Relaxed structures: P42/mnm RuO2(100) on Pm-3m BaZrO3(100)

4 cells of RuO2(100) on 3 of BaZrO3(100), with [001] along [011]; the film is strained by −0.4% and −4.6% in the plane and +3.0% along its normal. The learned potential PET-MAD placed the film on the substrate, for up to three pairs of terminations. DFT then relaxed up to 6 Å on each side of the interface, with the rest of the substrate held and the rest of the film rigid, and the same atoms of each slab alone.

The interface (15 Ba, 93 O, 24 Ru and 15 Zr atoms), relaxed in r2SCAN+rVV10:
147
Lattice="4.1947 4.1947 0 -8.3894 4.1947 0 0 0 48" pbc="T T F"
O -2.106 2.092 6.946
O 2.089 2.092 6.946
O -2.106 6.287 6.946
Ba -8.383 4.197 7.096
Ba -4.188 4.197 7.096
Ba 0.007 4.197 7.096
Zr -2.097 2.097 8.987
O -0.001 2.091 9.013
O -6.294 4.192 9.013
O -2.099 4.192 9.013
O 2.095 4.192 9.013
Zr -6.291 6.291 8.987
O -4.196 6.285 9.013
Zr -2.097 6.291 8.987
O -0.001 6.285 9.013
O -2.098 2.096 11.138
O 2.097 2.096 11.138
O -2.098 6.29 11.138
Ba -4.194 4.194 11.161
Ba 0 4.194 11.161
Ba 4.195 4.194 11.161
O -4.195 2.097 13.227
Zr -2.097 2.097 13.227
O 0 2.097 13.227
Zr 2.097 2.097 13.227
O -6.292 4.195 13.227
O -2.097 4.195 13.227
O 2.097 4.195 13.227
O -4.195 6.292 13.227
Zr -2.097 6.292 13.227
Ba 0 0 15.325
O -2.097 2.097 15.325
O 2.097 2.097 15.325
Ba -4.195 4.195 15.325
Ba 0 4.195 15.325
O -2.097 6.292 15.325
O -4.195 2.097 17.422
Zr -2.097 2.097 17.422
O 0 2.097 17.422
Zr 2.097 2.097 17.422
O -6.292 4.195 17.422
O -2.097 4.195 17.422
O 2.097 4.195 17.422
O -4.195 6.292 17.422
Zr -2.097 6.292 17.422
Ba 0 0 19.52
O -2.097 2.097 19.52
O 2.097 2.097 19.52
Ba -4.195 4.195 19.52
Ba 0 4.195 19.52
O -2.097 6.292 19.52
O -0.004 2.104 21.539
O 2.093 4.199 21.539
O -4.177 2.09 21.611
Zr -2.086 2.086 21.601
Zr 2.072 2.123 21.63
O -6.301 4.213 21.649
O -2.091 4.177 21.612
O -4.213 6.301 21.649
Zr -2.098 6.292 21.598
O -2.029 6.226 23.625
Ba -4.192 4.191 23.674
Ba -0.032 4.226 23.738
Ba -4.191 8.385 23.672
O -1.93 1.931 23.775
O 1.87 2.325 23.792
O -6.327 4.21 25.323
O -4.209 6.328 25.323
O -4.208 2.14 25.628
O -2.14 4.208 25.628
Zr -2.139 6.333 25.648
Zr -2.187 2.186 25.819
Zr -6.184 6.183 25.829
O 0.068 2.082 26.404
O 2.114 4.13 26.403
O -5.207 5.209 27.556
O -2.792 6.988 27.612
O -0.239 4.434 27.785
O -2.224 2.225 27.882
Ru -0.324 2.614 28.368
Ru 1.582 4.52 28.368
Ru -5.464 3.552 28.585
Ru -3.55 5.467 28.586
O -0.734 0.736 29.11
O 1.446 2.751 29.238
O -1.75 5.948 29.433
O -3.78 3.783 29.512
O -6.51 4.401 29.891
O -4.398 6.514 29.89
O -1.142 3.295 30.005
O 0.902 5.34 30.004
Ru -6.108 6.111 30.748
Ru -4.032 8.23 30.69
Ru -0.825 5.022 30.828
Ru -2.854 2.857 30.863
O 0.587 1.503 31.65
O 2.693 3.609 31.65
O -4.584 2.505 31.754
O -2.503 4.587 31.754
O -3.066 7.262 32.135
O -1.962 1.965 32.243
O 0.1 4.097 32.226
O -5.169 5.171 32.151
Ru -0.307 2.418 33.126
Ru -5.58 3.484 33.083
Ru 1.78 4.505 33.127
Ru -3.481 5.583 33.084
O -0.765 0.767 34.063
O 1.332 2.865 34.063
O -3.911 3.913 34.063
O -1.814 6.011 34.063
O -1.29 3.393 34.437
O -6.534 4.442 34.437
O 0.807 5.491 34.437
O -4.436 6.54 34.437
Ru -2.928 2.924 35.404
Ru -0.831 5.021 35.404
Ru -6.074 6.07 35.404
Ru -3.977 8.167 35.404
O 0.655 1.437 36.329
O -4.588 2.485 36.329
O 2.752 3.534 36.329
O -2.491 4.583 36.329
O -1.965 1.964 36.786
O 0.132 4.061 36.786
O -5.111 5.11 36.786
O -3.014 7.207 36.786
Ru -0.294 2.389 37.715
Ru -5.537 3.438 37.715
Ru 1.804 4.486 37.715
Ru -3.44 5.535 37.715
O -0.714 0.713 38.643
O 1.383 2.81 38.643
O -3.86 3.859 38.643
O -1.763 5.956 38.643
O -1.219 3.313 39.15
O -6.462 4.362 39.15
O 0.879 5.411 39.15
O -4.365 6.46 39.15
Ru -2.965 2.965 40.024
Ru -0.868 5.062 40.024
Ru -6.111 6.111 40.024
Ru -4.014 8.208 40.024
O 0.849 1.245 41.045
O -4.394 2.294 41.045
O 2.946 3.343 41.045
O -2.297 4.391 41.045

The slab of Pm-3m BaZrO3(100) alone (15 Ba, 45 O and 15 Zr atoms), relaxed in r2SCAN+rVV10:
75
Lattice="4.1947 4.1947 0 -8.3894 4.1947 0 0 0 32" pbc="T T F"
O -2.106 2.092 6.609
O 2.089 2.092 6.609
O -2.106 6.287 6.609
Ba -8.383 4.197 6.759
Ba -4.188 4.197 6.759
Ba 0.007 4.197 6.759
Zr -2.097 2.097 8.651
O -0.001 2.091 8.677
O -6.294 4.192 8.676
O -2.099 4.192 8.676
O 2.095 4.192 8.676
Zr -6.291 6.291 8.651
O -4.196 6.285 8.677
Zr -2.097 6.291 8.651
O -0.001 6.285 8.677
O -2.098 2.096 10.801
O 2.097 2.096 10.801
Ba -4.194 4.194 10.824
Ba 0 4.194 10.824
Ba 4.195 4.194 10.824
O -2.098 6.29 10.801
O -4.195 2.097 12.891
Zr -2.097 2.097 12.891
O 0 2.097 12.891
Zr 2.097 2.097 12.891
O -6.292 4.195 12.891
O -2.097 4.195 12.891
O 2.097 4.195 12.891
O -4.195 6.292 12.891
Zr -2.097 6.292 12.891
Ba 0 0 14.988
O -2.097 2.097 14.988
O 2.097 2.097 14.988
Ba -4.195 4.195 14.988
Ba 0 4.195 14.988
O -2.097 6.292 14.988
O -4.195 2.097 17.086
Zr -2.097 2.097 17.086
O 0 2.097 17.086
Zr 2.097 2.097 17.086
O -6.292 4.195 17.086
O -2.097 4.195 17.086
O 2.097 4.195 17.086
O -4.195 6.292 17.086
Zr -2.097 6.292 17.086
Ba 0 0 19.183
O -2.097 2.097 19.183
O 2.097 2.097 19.183
Ba -4.195 4.195 19.183
Ba 0 4.195 19.183
O -2.097 6.292 19.183
Zr -2.098 2.098 21.258
O 0.001 2.095 21.264
Zr 2.097 2.098 21.258
O -6.29 4.195 21.265
O -2.096 4.195 21.265
O 2.099 4.195 21.265
O -4.194 6.29 21.264
Zr -2.098 6.293 21.258
O 0.001 6.29 21.264
O -2.095 2.099 23.38
O 2.1 2.099 23.38
O -2.095 6.294 23.38
Ba 0 0.002 23.453
Ba -4.194 4.197 23.453
Ba 0 4.197 23.453
O -4.193 2.1 25.385
Zr -2.098 2.1 25.36
O 0.002 2.1 25.385
Zr 2.096 2.1 25.36
O -6.29 4.196 25.391
O -2.096 4.196 25.391
O 2.099 4.196 25.391
O -4.193 6.294 25.385
Zr -2.098 6.294 25.36

The strained slab of P42/mnm RuO2(100) alone (48 O and 24 Ru atoms), relaxed in r2SCAN+rVV10:
72
Lattice="4.1947 4.1947 0 -8.3894 4.1947 0 0 0 26.88" pbc="T T F"
O -1.813 1.822 6.697
O 0.281 3.921 6.691
O -4.96 4.968 6.691
O -2.861 7.064 6.696
Ru -0.386 2.496 7.714
Ru -5.629 3.543 7.714
Ru 1.708 4.59 7.715
Ru -3.534 5.638 7.715
O -0.721 0.73 8.558
O 1.379 2.825 8.561
O -3.865 3.874 8.562
O -1.768 5.972 8.558
O -1.264 3.372 9.113
O -6.508 4.421 9.112
O 0.833 5.47 9.113
O -4.41 6.519 9.112
Ru -2.958 2.968 10.021
Ru -0.86 5.065 10.021
Ru -6.103 6.114 10.021
Ru -4.007 8.212 10.02
O 0.593 1.514 10.924
O -4.65 2.562 10.926
O 2.69 3.611 10.924
O -2.552 4.659 10.926
O -2.025 2.034 11.413
O 0.073 4.13 11.412
O -5.171 5.18 11.414
O -3.074 7.277 11.413
Ru -0.357 2.463 12.335
Ru -5.6 3.512 12.335
Ru 1.741 4.561 12.335
Ru -3.503 5.61 12.335
O -0.798 0.806 13.289
O 1.3 2.904 13.289
O -3.944 3.953 13.289
O -1.846 6.05 13.289
O -1.323 3.433 13.663
O -6.566 4.481 13.663
O 0.774 5.53 13.663
O -4.469 6.579 13.663
Ru -2.961 2.963 14.63
Ru -0.864 5.06 14.63
Ru -6.107 6.109 14.63
Ru -4.01 8.206 14.63
O 0.622 1.476 15.555
O -4.621 2.524 15.555
O 2.72 3.573 15.555
O -2.524 4.622 15.555
O -1.998 2.003 16.012
O 0.099 4.1 16.012
O -5.144 5.149 16.012
O -3.047 7.247 16.012
Ru -0.327 2.428 16.941
Ru -5.57 3.477 16.941
Ru 1.771 4.525 16.941
Ru -3.473 5.574 16.941
O -0.747 0.752 17.869
O 1.35 2.849 17.869
O -3.893 3.898 17.869
O -1.796 5.995 17.869
O -1.252 3.353 18.376
O -6.495 4.401 18.376
O 0.846 5.45 18.376
O -4.398 6.498 18.376
Ru -2.998 3.004 19.25
Ru -0.901 5.101 19.25
Ru -6.144 6.15 19.25
Ru -4.047 8.247 19.25
O 0.816 1.284 20.271
O -4.427 2.333 20.271
O 2.913 3.382 20.271
O -2.33 4.43 20.271

The interface (15 Ba, 93 O, 24 Ru and 15 Zr atoms), relaxed in r2SCAN+rVV10:
147
Lattice="4.1947 4.1947 0 -8.3894 4.1947 0 0 0 48" pbc="T T F"
Zr -2.099 2.093 6.629
O 0.002 2.095 6.602
O -6.289 4.192 6.603
O -2.094 4.192 6.603
O 2.101 4.192 6.603
Zr -6.294 6.288 6.629
O -4.192 6.289 6.602
Zr -2.099 6.288 6.629
O 0.002 6.289 6.602
Ba -4.197 4.192 8.537
Ba -0.002 4.192 8.537
Ba 4.193 4.192 8.537
O -2.095 2.096 8.612
O -6.29 6.29 8.612
O -2.095 6.29 8.612
Zr -2.1 2.096 10.732
O 0.001 2.094 10.723
Zr 2.095 2.096 10.732
O -6.289 4.194 10.724
O -2.094 4.194 10.724
O 2.1 4.194 10.724
O -4.193 6.289 10.723
Zr -2.1 6.291 10.732
O 0.001 6.289 10.723
Ba 0 0 12.807
O -2.097 2.097 12.807
O 2.097 2.097 12.807
Ba -4.195 4.195 12.807
Ba 0 4.195 12.807
O -2.097 6.292 12.807
O -4.195 2.097 14.905
Zr -2.097 2.097 14.905
O 0 2.097 14.905
Zr 2.097 2.097 14.905
O -6.292 4.195 14.905
O -2.097 4.195 14.905
O 2.097 4.195 14.905
O -4.195 6.292 14.905
Zr -2.097 6.292 14.905
Ba 0 0 17.002
O -2.097 2.097 17.002
O 2.097 2.097 17.002
Ba -4.195 4.195 17.002
Ba 0 4.195 17.002
O -2.097 6.292 17.002
O -4.195 2.097 19.099
Zr -2.097 2.097 19.099
O 0 2.097 19.099
Zr 2.097 2.097 19.099
O -6.292 4.195 19.099
O -2.097 4.195 19.099
O 2.097 4.195 19.099
O -4.195 6.292 19.099
Zr -2.097 6.292 19.099
Ba -0.061 0.061 21.209
O -2.145 2.145 21.161
Ba 0.075 4.118 21.239
Ba -4.187 4.185 21.155
O -6.215 6.212 21.206
O -2.184 6.377 21.208
O 0.008 2.068 23.2
O 2.121 4.184 23.203
Zr -2.105 6.293 23.161
Zr -2.083 2.082 23.345
O -2.11 4.25 23.318
O -0.058 6.3 23.317
Zr -6.275 6.276 23.453
O -6.272 4.125 23.594
O -4.131 6.266 23.591
O -2.159 2.163 25.281
O 1.934 2.243 25.38
Ba -4.122 4.096 25.391
Ba 0.061 4.135 25.432
Ba -0.09 0.114 25.584
O -1.516 5.774 26.717
O -0.351 2.41 27.461
O 1.81 4.548 27.455
O -5.981 4.011 27.576
O -3.965 5.949 27.551
Ru -2.207 6.425 28.289
Ru 1.005 3.208 28.61
Ru -1.217 1.232 28.701
Ru -4.513 4.532 28.724
O -4.728 2.665 29.268
O -2.635 4.758 29.272
O 0.477 1.581 29.568
O 2.633 3.735 29.574
O -0.022 4.236 29.789
O -3.084 7.299 29.851
O -2.168 2.189 29.962
O -5.318 5.339 30.122
Ru -1.715 3.882 30.81
Ru 0.338 5.927 30.812
Ru -6.992 4.775 30.932
Ru -4.755 7.01 30.936
O -3.405 3.425 31.72
O 1.899 2.315 31.825
O -1.325 5.541 31.77
O -0.259 0.277 31.898
O -0.771 2.919 32.233
O 1.294 4.987 32.235
O -5.998 3.896 32.3
O -3.875 6.016 32.303
Ru -1.23 1.25 33.2
Ru 0.897 3.318 33.169
Ru -4.333 4.352 33.195
Ru -2.235 6.451 33.222
O 0.456 1.66 34.153
O -4.787 2.709 34.153
O 2.554 3.758 34.153
O -2.69 4.806 34.153
O -2.166 2.189 34.526
O -0.069 4.286 34.526
O -5.312 5.335 34.526
O -3.215 7.432 34.526
Ru -1.707 3.816 35.493
Ru -6.95 4.865 35.493
Ru 0.39 5.914 35.493
Ru -4.853 6.962 35.493
O -0.221 0.232 36.419
O 1.876 2.329 36.419
O -3.367 3.378 36.419
O -1.27 5.475 36.419
O -0.744 2.857 36.876
O -5.987 3.905 36.876
O 1.353 4.954 36.876
O -3.89 6.003 36.876
Ru -1.17 1.184 37.804
Ru 0.928 3.282 37.804
Ru -4.316 4.33 37.804
Ru -2.219 6.428 37.804
O 0.507 1.605 38.733
O -4.736 2.654 38.733
O 2.604 3.703 38.733
O -2.639 4.751 38.733
O -2.095 2.109 39.24
O 0.003 4.206 39.24
O -5.241 5.255 39.24
O -3.143 7.352 39.24
Ru -1.744 3.858 40.113
Ru -6.987 4.906 40.113
Ru 0.354 5.955 40.113
Ru -4.89 7.004 40.113
O -0.027 0.041 41.134
O 2.07 2.138 41.134
O -3.173 3.187 41.134
O -1.076 5.284 41.134
